Relaxed structures: P21/c PrCuS2(001) on I-42d CuAlS2(101)

2 cells of PrCuS2(001) on 3 of CuAlS2(101), with [100] along [11-1]; the film is strained by +0.0% and −1.8% in the plane and +0.9% along its normal. The learned potential PET-MAD placed the film on the substrate, for up to three pairs of terminations. DFT then relaxed up to 6 Å on each side of the interface, with the rest of the substrate held and the rest of the film rigid, and the same atoms of each slab alone.

The interface (24 Al, 52 Cu, 28 Pr and 104 S atoms), relaxed in r2SCAN+rVV10:
208
Lattice="-2.6386 5.8518 0 -13.193 -5.8518 0 0 0 56" pbc="T T F"
S -14.845 -1.872 6.507
S -9.568 -1.872 6.507
S -4.291 -1.872 6.507
Cu -13.29 -3.168 7.116
Cu -8.013 -3.168 7.116
Cu -5.374 2.683 7.116
Cu -13.519 -0.597 7.745
Cu -8.242 -0.597 7.745
Cu -2.965 -0.597 7.745
S -11.763 -4.327 8.046
S -9.125 1.525 8.046
S -3.848 1.525 8.046
Al -10.469 -2.465 8.449
Al -7.831 3.387 8.449
Al -2.554 3.387 8.449
S -11.804 -0.74 9.163
S -6.527 -0.74 9.163
S -3.888 5.112 9.163
Al -13.202 -4.789 9.744
Al -10.564 1.062 9.744
Al -5.286 1.062 9.744
S -9.246 -3.051 10.302
S -6.608 2.801 10.302
S -1.331 2.801 10.302
Cu -13.194 -1.281 10.906
Cu -7.917 -1.281 10.906
Cu -5.279 4.571 10.906
S -14.547 0.474 11.501
S -9.27 0.474 11.501
S -3.993 0.474 11.501
Cu -10.554 -3.618 12.09
Cu -7.916 2.234 12.09
Cu -2.639 2.234 12.09
S -11.874 -1.842 12.709
S -6.596 -1.842 12.709
S -3.958 4.01 12.709
Al -10.554 -0.097 13.267
Al -5.277 -0.097 13.267
Al -2.639 5.755 13.267
S -11.839 1.663 13.856
S -6.562 1.664 13.856
S -1.285 1.664 13.856
Al -13.193 -2.428 14.445
Al -7.916 -2.428 14.445
Al -5.277 3.424 14.445
S -14.512 -0.683 15.002
S -9.235 -0.683 15.002
S -3.958 -0.683 15.002
Cu -13.193 1.093 15.622
Cu -7.916 1.093 15.622
Cu -2.639 1.093 15.622
S -11.908 -2.999 16.211
S -9.27 2.853 16.211
S -3.993 2.853 16.211
Cu -10.554 -1.238 16.8
Cu -5.277 -1.238 16.8
Cu -2.639 4.614 16.8
S -11.874 0.538 17.42
S -6.596 0.538 17.42
S -1.319 0.538 17.42
Al -13.193 -3.569 17.977
Al -10.554 2.283 17.977
Al -5.277 2.283 17.977
S -14.477 -1.809 18.566
S -9.2 -1.809 18.566
S -6.562 4.043 18.566
Al -2.628 -0.061 19.14
Al -13.177 -0.049 19.182
Al -7.919 -0.041 19.163
S -11.877 -4.164 19.729
S -9.262 1.687 19.726
S -3.941 1.68 19.72
Cu -10.587 -2.355 20.327
Cu -5.348 -2.356 20.276
Cu -2.608 3.44 20.402
S -6.631 -0.59 20.925
S -3.971 5.24 20.911
S -11.924 -0.605 20.978
Cu -13.06 -4.83 21.586
Cu -5.186 1.132 21.601
Cu -10.536 1.151 21.59
S -6.514 2.968 21.954
S -14.388 -3.004 22.099
S -9.287 -2.944 22.106
Al -2.693 -1.097 22.642
Al -7.974 -1.181 22.686
Al -13.145 -1.193 22.8
Al -3.02 2.463 23.248
S -9.162 0.597 23.32
S -14.543 0.444 23.476
S -3.997 0.522 23.474
Al -7.897 2.416 23.623
Al -10.514 -3.648 23.887
S -6.542 -1.733 24.28
S -4 4.093 24.351
S -11.915 -1.979 24.487
S -11.761 1.322 25.391
S -6.769 2.176 25.547
Pr -0.346 -0.119 26.568
Pr -9.483 2.531 26.714
Cu -6.311 4.088 26.692
S -2.369 1.736 26.921
Cu -9.927 -3.345 27.129
S -9.059 -1.188 27.093
Pr -11.828 -0.931 27.255
S -12.072 -3.778 27.456
S -5.555 -0.986 27.578
Pr -5.083 1.634 27.669
Cu -14.018 -3.277 28.481
S -4.748 4.43 28.455
S -14.427 -1.055 28.605
Cu -7.501 -0.482 28.631
S -11.23 1.473 28.819
S -7.76 1.751 28.862
Cu -2.425 0.776 29.176
Cu -9.214 -2.143 29.258
Pr -11.114 -4.56 30.172
Pr -4.517 -1.685 30.198
S -11.145 -1.689 30.424
S -4.41 1.235 30.429
S -0.769 1.648 30.737
S -7.306 -1.315 30.832
Pr -2.86 3.635 30.776
Pr -9.467 0.605 30.916
Cu -12.906 -2.442 31.854
Cu -6.31 0.484 31.854
S -11.77 1.747 32.249
S -5.174 4.673 32.249
S -14.23 -0.626 32.252
S -7.634 2.3 32.252
Cu -10.453 -2.286 32.645
Cu -3.857 0.64 32.645
Pr -7.302 -2.412 33.613
Pr -0.706 0.514 33.613
S -9.456 -0.504 33.793
S -2.86 2.422 33.793
S -12.305 -2.999 34.132
S -5.708 -0.073 34.132
Pr -12.274 -0.139 34.317
Pr -5.677 2.787 34.317
Cu -14.301 -2.557 35.28
Cu -7.704 0.369 35.28
S -8.991 -3.526 35.681
S -2.395 -0.6 35.681
S -14.757 -0.35 35.674
S -8.16 2.576 35.674
Cu -9.447 -1.32 36.077
Cu -2.85 1.606 36.077
Pr -11.471 -3.744 37.039
Pr -4.874 -0.818 37.039
S -11.443 -0.88 37.229
S -4.847 2.046 37.229
S -14.287 -3.377 37.563
S -7.691 -0.451 37.563
Pr -9.847 1.46 37.739
Pr -3.251 4.386 37.739
Cu -13.289 -1.593 38.71
Cu -6.693 1.333 38.71
S -9.515 -3.255 39.105
S -2.918 -0.329 39.105
S -14.614 0.224 39.108
S -8.017 3.15 39.108
Cu -10.836 -1.437 39.501
Cu -4.24 1.49 39.501
Pr -7.685 -1.562 40.47
Pr -1.088 1.364 40.47
S -9.839 0.345 40.649
S -3.243 3.271 40.649
S -12.688 -2.149 40.988
S -6.092 0.777 40.988
Pr -12.657 0.711 41.173
Pr -6.06 3.637 41.173
Cu -14.684 -1.707 42.137
Cu -8.088 1.218 42.137
S -12.501 -5.353 42.53
S -9.374 -2.676 42.538
S -5.905 -2.427 42.53
S -2.778 0.25 42.538
Cu -9.83 -0.47 42.934
Cu -3.233 2.456 42.934
Pr -11.837 -2.882 43.907
Pr -5.241 0.043 43.907
S -11.83 -0.035 44.061
S -5.233 2.891 44.061
S -14.669 -2.536 44.405
S -8.072 0.39 44.405
Pr -10.261 2.286 44.619
Pr -3.664 5.212 44.619
Cu -13.686 -0.779 45.568
Cu -7.09 2.147 45.568
S -12.388 -4.768 45.974
S -5.792 -1.842 45.974
S -9.838 -2.392 46.111
S -3.242 0.534 46.111
Cu -11.232 -0.585 46.282
Cu -4.636 2.341 46.282
Pr -7.984 -0.608 47.441
Pr -1.388 2.318 47.441
S -10.35 1.016 47.649
S -3.754 3.942 47.649
S -13.033 -1.219 47.776
S -6.436 1.707 47.776
Cu -15.311 -0.433 47.869
Cu -8.714 2.493 47.869
Pr -10.551 -4.279 48.07
Pr -3.954 -1.353 48.07
S -12.955 -4.637 49.427
S -6.359 -1.711 49.427

The strained slab of P21/c PrCuS2(001) alone (28 Cu, 28 Pr and 56 S atoms), relaxed in r2SCAN+rVV10:
112
Lattice="-2.6386 5.8518 0 -13.193 -5.8518 0 0 0 38.4" pbc="T T F"
S -11.56 0.878 7.243
S -4.963 3.804 7.243
Cu -10.023 -3.563 8.622
Cu -3.426 -0.636 8.622
Pr -9.734 2.471 8.57
Pr -3.138 5.396 8.57
S -9.043 -1.4 8.84
S -2.447 1.526 8.84
S -12.169 -3.845 9.027
S -5.572 -0.919 9.027
Pr -11.789 -1.01 9.271
Pr -5.193 1.916 9.271
Cu -13.98 -3.431 10.357
Cu -7.383 -0.505 10.357
S -14.401 -1.185 10.503
S -7.805 1.741 10.503
S -11.245 1.441 10.693
S -4.648 4.367 10.693
Cu -9.172 -2.184 11.021
Cu -2.576 0.742 11.021
Pr -11.161 -4.614 11.954
Pr -4.564 -1.688 11.954
S -11.116 -1.738 12.198
S -4.52 1.188 12.198
S -7.339 -1.326 12.575
S -0.743 1.6 12.575
Pr -9.464 0.582 12.718
Pr -2.868 3.508 12.718
Cu -12.931 -2.462 13.659
Cu -6.334 0.464 13.659
S -14.255 -0.646 14.058
S -11.795 1.727 14.054
S -7.659 2.28 14.058
S -5.198 4.653 14.054
Cu -10.478 -2.306 14.45
Cu -3.881 0.62 14.45
Pr -7.326 -2.432 15.419
Pr -0.73 0.494 15.419
S -9.481 -0.524 15.598
S -2.884 2.402 15.598
S -12.329 -3.019 15.938
S -5.733 -0.093 15.938
Pr -12.298 -0.159 16.122
Pr -5.702 2.767 16.122
Cu -14.325 -2.577 17.086
Cu -7.729 0.349 17.086
S -9.015 -3.546 17.487
S -2.419 -0.62 17.487
S -14.781 -0.37 17.48
S -8.185 2.556 17.48
Cu -9.471 -1.34 17.883
Cu -2.875 1.586 17.883
Pr -11.495 -3.765 18.845
Pr -4.899 -0.839 18.845
S -11.468 -0.9 19.034
S -4.871 2.026 19.034
S -7.715 -0.471 19.369
S -1.119 2.455 19.369
Pr -9.871 1.44 19.545
Pr -3.275 4.366 19.545
Cu -13.314 -1.613 20.516
Cu -6.717 1.313 20.516
S -9.539 -3.275 20.911
S -2.943 -0.349 20.911
S -14.638 0.204 20.914
S -8.042 3.13 20.914
Cu -10.861 -1.456 21.307
Cu -4.264 1.47 21.307
Pr -7.71 -1.582 22.275
Pr -1.113 1.344 22.275
S -9.864 0.325 22.455
S -3.268 3.251 22.455
S -12.713 -2.169 22.794
S -6.116 0.757 22.794
Pr -12.681 0.691 22.979
Pr -6.085 3.617 22.979
Cu -14.709 -1.727 23.942
Cu -8.112 1.198 23.942
S -12.525 -5.373 24.336
S -9.399 -2.696 24.343
S -5.929 -2.447 24.336
S -2.802 0.23 24.343
Cu -9.854 -0.49 24.739
Cu -3.258 2.436 24.739
Pr -11.862 -2.903 25.713
Pr -5.265 0.023 25.713
S -11.854 -0.055 25.867
S -5.258 2.871 25.867
S -8.097 0.37 26.21
S -1.501 3.296 26.21
Pr -10.285 2.266 26.425
Pr -3.689 5.192 26.425
Cu -13.711 -0.799 27.373
Cu -7.114 2.127 27.373
S -12.413 -4.788 27.779
S -5.816 -1.862 27.779
S -9.863 -2.412 27.917
S -3.266 0.514 27.917
Cu -11.257 -0.605 28.087
Cu -4.66 2.321 28.087
Pr -8.009 -0.628 29.247
Pr -1.412 2.298 29.247
S -10.375 0.996 29.455
S -3.778 3.922 29.455
S -13.057 -1.239 29.582
S -6.461 1.687 29.582
Cu -15.335 -0.453 29.675
Cu -8.739 2.473 29.675
Pr -10.575 -4.299 29.875
Pr -3.979 -1.373 29.875
S -12.98 -4.657 31.233
S -6.383 -1.731 31.233

The interface (24 Al, 52 Cu, 28 Pr and 104 S atoms), relaxed in r2SCAN+rVV10:
208
Lattice="-2.6386 5.8518 0 -13.193 -5.8518 0 0 0 56" pbc="T T F"
S -11.865 -4.226 6.515
S -9.227 1.626 6.515
S -3.95 1.626 6.515
S -11.886 -0.674 7.447
S -6.609 -0.674 7.447
S -3.97 5.178 7.447
Al -10.968 -2.648 7.673
Al -8.329 3.203 7.673
Al -3.052 3.203 7.673
Al -13.182 -4.879 8.153
Al -10.543 0.973 8.153
Al -5.266 0.973 8.153
S -14.42 -3.061 8.856
S -9.143 -3.061 8.856
S -6.504 2.791 8.856
Cu -13.037 -1.278 9.316
Cu -7.759 -1.278 9.316
Cu -5.121 4.574 9.316
S -14.541 0.417 9.97
S -9.264 0.417 9.97
S -3.987 0.417 9.97
Cu -10.596 -3.644 10.519
Cu -7.958 2.208 10.519
Cu -2.68 2.208 10.519
S -11.861 -1.848 11.196
S -6.584 -1.848 11.196
S -3.945 4.004 11.196
Al -10.554 -0.097 11.744
Al -5.277 -0.097 11.744
Al -2.639 5.755 11.744
S -11.839 1.663 12.332
S -6.562 1.664 12.332
S -1.285 1.664 12.332
Al -13.193 -2.428 12.921
Al -7.916 -2.428 12.921
Al -5.277 3.424 12.921
S -14.512 -0.683 13.479
S -9.235 -0.683 13.479
S -3.958 -0.683 13.479
Cu -13.193 1.093 14.099
Cu -7.916 1.093 14.099
Cu -2.639 1.093 14.099
S -11.908 -2.999 14.688
S -9.27 2.853 14.688
S -3.993 2.853 14.688
Cu -10.554 -1.238 15.276
Cu -5.277 -1.238 15.276
Cu -2.639 4.614 15.276
S -11.874 0.538 15.896
S -6.596 0.538 15.896
S -1.319 0.538 15.896
Al -13.193 -3.569 16.454
Al -10.554 2.283 16.454
Al -5.277 2.283 16.454
S -14.477 -1.809 17.043
S -9.2 -1.809 17.043
S -6.562 4.043 17.043
Al -13.193 -0.048 17.632
Al -7.916 -0.048 17.632
Al -2.639 -0.048 17.632
S -11.874 -4.156 18.189
S -9.235 1.696 18.189
S -3.958 1.696 18.189
Cu -10.554 -2.38 18.809
Cu -7.916 3.472 18.809
Cu -2.639 3.472 18.809
S -11.925 -0.642 19.434
S -6.617 -0.625 19.363
S -3.985 5.25 19.396
Cu -5.293 1.144 19.948
Cu -13.18 -4.7 20.009
Cu -10.543 1.103 20.003
S -9.257 -2.984 20.623
S -6.557 2.934 20.575
S -1.335 2.917 20.613
Al -7.885 -1.261 21.101
Al -13.211 -1.216 21.223
Al -2.673 -1.115 21.155
S -9.105 0.542 21.714
S -4.001 0.609 21.738
S -14.484 0.569 21.788
Al -2.732 2.387 22.324
Al -10.529 -3.557 22.434
Al -7.739 2.27 22.385
S -6.415 -1.74 22.756
S -3.971 4.21 22.893
S -11.854 -1.801 23.004
Cu -10.734 0.185 23.168
Cu -0.21 0.264 23.501
Cu -7.816 -3.042 23.641
Cu -5.191 0.074 23.624
S -1.734 1.916 24.185
S -12.04 1.615 24.312
S -6.789 1.56 24.254
Cu -5.508 3.393 24.253
Cu -12.798 -3.227 24.449
S -4.189 -0.99 25.339
S -12.264 -5.204 25.539
Pr -2.002 0.324 26.577
Pr -8.8 -2.619 26.719
Cu -11.867 -3.138 26.819
S -10.952 -0.889 26.915
S -4.251 2.271 27.048
Cu -5.144 0.101 27.11
Pr -7.013 2.587 27.12
S -7.329 -0.312 27.271
S -13.991 -3.214 27.64
Pr -13.688 -0.533 27.658
Cu -9.183 0.124 28.499
S -9.578 2.351 28.601
Cu -2.766 3.094 28.642
S -10.458 -3.78 28.714
S -3.808 -0.899 28.765
S -3.088 5.327 28.823
Cu -10.928 -1.527 29.212
Cu -4.414 1.337 29.244
Pr -6.321 -1.086 30.127
Pr -12.982 -3.988 30.231
S -6.363 1.783 30.403
S -12.886 -1.094 30.451
S -9.165 -0.722 30.727
Pr -11.272 1.245 30.844
S -2.585 2.206 30.83
Pr -4.733 4.114 30.915
Cu -14.747 -1.86 31.855
Cu -8.15 1.066 31.855
S -10.972 -3.522 32.251
S -6.836 -2.969 32.254
S -4.375 -0.596 32.251
S -0.239 -0.043 32.254
Cu -12.293 -1.703 32.646
Cu -5.697 1.222 32.646
Pr -9.142 -1.829 33.615
Pr -2.546 1.097 33.615
S -11.297 0.078 33.794
S -4.7 3.004 33.794
S -14.145 -2.416 34.134
S -7.549 0.51 34.134
Pr -14.114 0.444 34.319
Pr -7.518 3.37 34.319
Cu -9.545 0.951 35.282
Cu -2.948 3.877 35.282
S -10.831 -2.943 35.683
S -7.362 -2.694 35.676
S -4.235 -0.017 35.683
S -0.765 0.232 35.676
Cu -11.287 -0.737 36.079
Cu -4.69 2.189 36.079
Pr -13.311 -3.162 37.041
Pr -6.715 -0.236 37.041
S -13.284 -0.297 37.23
S -6.687 2.628 37.23
S -9.531 0.131 37.565
S -2.935 3.057 37.565
Pr -9.049 -3.809 37.741
Pr -2.452 -0.883 37.741
Cu -15.13 -1.01 38.712
Cu -8.533 1.916 38.712
S -11.355 -2.673 39.107
S -7.219 -2.119 39.11
S -4.758 0.253 39.107
S -0.622 0.807 39.11
Cu -12.677 -0.854 39.503
Cu -6.08 2.072 39.503
Pr -9.525 -0.98 40.471
Pr -2.929 1.946 40.471
S -11.68 0.928 40.651
S -5.083 3.854 40.651
S -14.528 -1.567 40.99
S -7.932 1.359 40.99
Pr -11.858 -4.558 41.175
Pr -5.262 -1.632 41.175
Cu -9.928 1.801 42.139
Cu -3.331 4.727 42.139
S -11.214 -2.093 42.539
S -7.745 -1.844 42.532
S -4.618 0.832 42.539
S -1.148 1.082 42.532
Cu -11.67 0.113 42.935
Cu -5.074 3.039 42.935
Pr -13.677 -2.3 43.909
Pr -7.081 0.626 43.909
S -13.67 0.547 44.063
S -7.073 3.473 44.063
S -9.913 0.973 44.407
S -3.316 3.899 44.407
Pr -9.462 -2.983 44.621
Pr -2.866 -0.057 44.621
Cu -15.526 -0.197 45.569
Cu -8.93 2.729 45.569
S -7.632 -1.259 45.975
S -1.035 1.666 45.975
S -11.679 -1.81 46.113
S -5.082 1.116 46.113
Cu -13.073 -0.002 46.283
Cu -6.476 2.924 46.283
Pr -9.825 -0.025 47.443
Pr -3.228 2.901 47.443
S -12.19 1.598 47.651
S -5.594 4.524 47.651
S -14.873 -0.636 47.778
S -8.276 2.29 47.778
Cu -7.916 -2.776 47.871
Cu -1.319 0.149 47.871
Pr -12.391 -3.696 48.072
Pr -5.795 -0.77 48.072
S -8.199 -1.128 49.429
S -1.603 1.798 49.429
